Relaxed surfaces of Ti5Si3 (P63/mcm)

Miller indices refer to the conventional cell with roughly a = 7.4 Å, c = 5.1 Å. A slab's termination, or an adsorbate's site, needn't be the most stable one. Unless it was free, the lattice is the bulk crystal's, which may come from another functional.

A (0001) slab (18 Si and 30 Ti atoms), relaxed in PBEsol with the first 16 atoms held:
48
Lattice="7.4042 0 0 -3.7021 6.4123 0 0 0 28.6356" pbc="T T F"
Ti 3.702 2.137 12.417
Ti 0 4.275 12.417
Si 2.905 0 13.684
Ti 5.555 0 13.684
Ti 0.925 1.602 13.684
Si -1.453 2.516 13.684
Si 2.25 3.896 13.684
Ti -2.777 4.811 13.684
Ti 3.702 2.137 14.951
Ti 0 4.275 14.951
Ti 1.849 0 16.218
Si 4.499 0 16.218
Ti -0.925 1.602 16.218
Si 1.453 2.516 16.218
Si -2.25 3.896 16.218
Ti 2.777 4.811 16.218
Ti 3.702 2.137 7.359
Ti 0 4.275 7.359
Si 2.902 0 8.512
Si -1.451 2.513 8.512
Si 2.251 3.899 8.512
Ti 5.51 0 8.777
Ti 0.947 1.64 8.777
Ti -2.755 4.772 8.777
Ti 3.702 2.137 9.837
Ti 0 4.275 9.837
Ti 1.846 0 11.127
Ti -0.923 1.599 11.127
Ti 2.779 4.813 11.127
Si 4.494 0 11.187
Si 1.455 2.52 11.187
Si -2.247 3.892 11.187
Ti 3.702 2.137 17.485
Ti 0 4.275 17.485
Si 2.935 0 18.74
Ti 5.579 0 18.733
Ti 0.913 1.581 18.733
Si -1.468 2.542 18.74
Si 2.235 3.87 18.74
Ti -2.789 4.831 18.733
Ti 3.702 2.137 20.175
Ti 0 4.275 20.175
Ti 1.874 0 21.106
Ti -0.937 1.623 21.106
Ti 2.765 4.789 21.106
Si 4.543 0 21.284
Si 1.43 2.477 21.284
Si -2.272 3.935 21.284

A (0001) slab (18 Si and 30 Ti atoms), relaxed in PBEsol:
48
Lattice="7.4042 0 0 -3.7021 6.4123 0 0 0 29.9025" pbc="T T F"
Ti 0 4.275 7.406
Si -1.44 2.509 8.539
Si 2.249 3.911 8.539
Si -0.809 6.405 8.539
Ti 0.925 1.625 8.792
Ti -2.758 4.799 8.792
Ti 1.833 6.401 8.792
Ti 3.702 2.137 9.709
Ti 0 4.275 9.871
Ti -0.917 1.6 11.128
Ti 2.775 4.819 11.128
Ti -1.858 6.406 11.128
Si 4.482 0.021 11.173
Si 1.479 2.52 11.173
Si 5.145 3.872 11.173
Ti 3.702 2.137 12.418
Ti 0 4.275 12.414
Si 2.909 0.002 13.682
Ti 5.562 0.001 13.672
Ti 0.922 1.595 13.672
Si 5.948 2.519 13.682
Si 2.249 3.891 13.682
Ti 4.622 4.816 13.672
Ti 0 4.275 14.947
Ti 3.702 2.137 14.955
Ti -0.92 1.596 16.23
Si 1.453 2.521 16.221
Si -2.245 3.894 16.221
Ti 2.78 4.818 16.23
Ti -1.86 6.411 16.23
Si 0.793 6.41 16.221
Ti 3.702 2.137 17.489
Ti 0 4.275 17.484
Si -1.443 2.541 18.73
Si 2.223 3.892 18.73
Si -0.78 6.392 18.73
Ti 5.561 0.006 18.774
Ti 0.927 1.594 18.774
Ti 4.619 4.813 18.774
Ti 3.702 2.137 20.032
Ti 0 4.275 20.193
Ti 1.869 0.011 21.11
Ti 6.46 1.613 21.11
Ti 2.777 4.788 21.11
Si 4.512 0.008 21.364
Si 1.453 2.501 21.364
Si 5.142 3.903 21.364
Ti 3.702 2.137 22.497

A (10-10) slab (12 Si and 20 Ti atoms), relaxed in PBEsol with the first 12 atoms held:
32
Lattice="5.0675 0 0 0 7.4042 0 0 0 25.9229" pbc="T T F"
Si 1.267 2.25 11.246
Si 3.801 5.155 11.246
Ti 0 0 11.625
Ti 2.534 0 11.625
Ti 3.801 2.777 12.161
Ti 1.267 4.627 12.161
Si 3.801 0.797 13.762
Ti 1.267 1.853 13.762
Ti 3.801 5.552 13.762
Si 1.267 6.607 13.762
Ti 3.801 2.777 15.364
Ti 1.267 4.627 15.364
Si 1.267 2.933 7.326
Si 3.801 4.471 7.326
Ti 3.801 1.856 7.434
Ti 1.267 5.548 7.434
Ti 1.267 0.945 8.923
Ti 3.801 6.46 8.923
Ti 0 3.702 9.472
Ti 2.534 3.702 9.472
Si 3.801 1.438 9.867
Si 1.267 5.966 9.867
Ti 0 0 15.94
Ti 2.534 0 15.94
Si 1.267 2.27 16.229
Si 3.801 5.134 16.229
Si 3.801 1.446 17.778
Si 1.267 5.958 17.778
Ti 0 3.702 17.988
Ti 2.534 3.702 17.988
Ti 1.267 1.01 18.415
Ti 3.801 6.394 18.415

A (10-12) slab (30 Si and 50 Ti atoms), relaxed in PBEsol:
80
Lattice="7.4042 0 0 0 13.7894 0 0 0 25.975" pbc="T T F"
Si 5.948 1.868 7.559
Si 5.158 8.763 7.559
Ti 0.19 3.783 7.824
Ti 3.512 10.678 7.824
Ti 0.765 0.88 8.084
Ti 2.938 7.775 8.084
Si 0.829 6.325 8.192
Si 2.873 13.22 8.192
Ti 5.602 6.45 8.442
Ti 5.505 13.345 8.442
Ti 3.57 1.879 8.538
Ti 0.132 8.774 8.538
Si 5.183 3.937 8.955
Ti 2.777 4.874 9.009
Si 5.923 10.832 8.955
Ti 0.925 11.768 9.009
Si 1.452 2.765 9.76
Si 2.25 9.66 9.76
Ti 6.5 1.926 10.163
Ti 7.344 4.851 10.19
Ti 4.606 8.821 10.163
Ti 3.762 11.746 10.19
Si 4.471 0.462 10.635
Si 6.636 7.357 10.635
Ti 1.847 0.429 10.662
Ti 1.855 7.323 10.662
Ti 3.75 2.927 10.973
Ti 7.357 9.822 10.973
Ti 4.617 5.861 11.155
Ti 6.489 12.756 11.155
Si 2.237 4.986 11.563
Si 1.465 11.881 11.563
Si 5.947 3.759 12.112
Si 5.159 10.654 12.112
Ti 0.917 2.873 12.438
Ti 2.785 9.768 12.438
Ti 0.009 5.833 12.588
Ti 3.693 12.727 12.588
Si 2.924 1.397 12.988
Ti 5.55 1.397 12.988
Si 0.778 8.291 12.988
Ti 5.557 8.291 12.988
Ti 3.693 3.855 13.387
Ti 0.009 10.75 13.387
Ti 2.785 6.815 13.537
Ti 0.917 13.71 13.537
Si 5.159 5.929 13.863
Si 5.947 12.824 13.863
Si 1.465 4.702 14.412
Si 2.237 11.597 14.412
Ti 6.489 3.827 14.82
Ti 4.617 10.722 14.82
Ti 7.357 6.761 15.002
Ti 3.75 13.656 15.002
Si 4.471 2.331 15.34
Ti 1.847 2.365 15.313
Si 6.636 9.226 15.34
Ti 1.855 9.259 15.313
Ti 6.5 0.867 15.812
Ti 3.762 4.837 15.785
Ti 4.606 7.762 15.812
Ti 7.344 11.732 15.785
Si 1.452 0.028 16.215
Si 2.25 6.923 16.215
Ti 0.925 4.814 16.966
Si 5.923 5.751 17.02
Ti 2.777 11.709 16.966
Si 5.183 12.645 17.02
Ti 3.57 0.914 17.437
Ti 0.132 7.809 17.437
Ti 5.505 3.238 17.533
Ti 5.602 10.132 17.533
Si 2.873 3.363 17.783
Si 0.829 10.258 17.783
Ti 0.765 1.913 17.891
Ti 2.938 8.808 17.891
Ti 3.512 5.905 18.151
Ti 0.19 12.799 18.151
Si 5.948 0.925 18.416
Si 5.158 7.82 18.416

A (11-22) slab (30 Si and 50 Ti atoms), relaxed in PBEsol:
80
Lattice="8.9723 0 0 0 12.8245 0 0 0 24.2545" pbc="T T F"
Si 0.276 0 7.483
Ti 4.735 1.602 7.677
Ti 4.735 11.222 7.677
Ti 1.515 2.189 7.816
Si 8.598 3.872 7.751
Si 8.598 8.953 7.751
Ti 1.515 10.636 7.816
Ti 6.066 4.279 7.899
Ti 6.066 8.546 7.899
Si 3.542 3.863 8.112
Si 3.542 8.961 8.112
Ti 8.372 6.412 8.161
Ti 3.716 6.412 8.345
Si 2.866 0 8.397
Ti 7.575 1.591 8.539
Ti 7.575 11.234 8.539
Si 6.1 6.412 9.38
Ti 1.556 4.808 9.49
Ti 1.556 8.016 9.49
Si 5.637 2.54 9.85
Si 5.637 10.285 9.85
Ti 5.293 0 9.997
Ti 3.038 2.093 9.974
Ti 3.038 10.732 9.974
Ti 0.784 0 10.072
Ti 7.504 4.322 10.067
Ti 7.504 8.502 10.067
Si 0.469 2.527 10.213
Si 0.469 10.298 10.213
Ti 4.525 4.8 10.576
Ti 4.525 8.025 10.576
Si 8.955 6.412 10.713
Si 3.112 0 11.52
Ti 7.507 1.597 11.619
Ti 7.507 11.228 11.619
Si 2.562 3.872 11.864
Si 2.562 8.953 11.864
Ti 4.486 2.128 12.127
Ti 0 4.244 12.127
Ti 2.307 6.412 12.099
Ti 0 8.581 12.127
Ti 4.486 10.696 12.127
Ti 6.665 6.412 12.156
Si 6.411 3.872 12.39
Si 6.411 8.953 12.39
Ti 1.465 1.597 12.636
Ti 1.465 11.228 12.636
Si 5.861 0 12.734
Si 0.017 6.412 13.541
Ti 4.447 4.8 13.678
Ti 4.447 8.025 13.678
Si 8.503 2.527 14.042
Si 8.503 10.298 14.042
Ti 8.188 0 14.182
Ti 1.469 4.322 14.188
Ti 1.469 8.502 14.188
Ti 3.679 0 14.258
Ti 5.934 2.093 14.28
Ti 5.934 10.732 14.28
Si 3.335 2.54 14.405
Si 3.335 10.285 14.405
Ti 7.416 4.808 14.764
Ti 7.416 8.016 14.764
Si 2.872 6.412 14.874
Ti 1.397 1.591 15.715
Ti 1.397 11.234 15.715
Si 6.106 0 15.857
Ti 5.256 6.412 15.909
Si 5.43 3.863 16.142
Ti 0.6 6.412 16.094
Si 5.43 8.961 16.142
Ti 7.457 2.189 16.438
Ti 2.907 4.279 16.355
Ti 2.907 8.546 16.355
Ti 7.457 10.636 16.438
Si 0.374 3.872 16.503
Si 0.374 8.953 16.503
Ti 4.237 1.602 16.577
Ti 4.237 11.222 16.577
Si 8.697 0 16.771
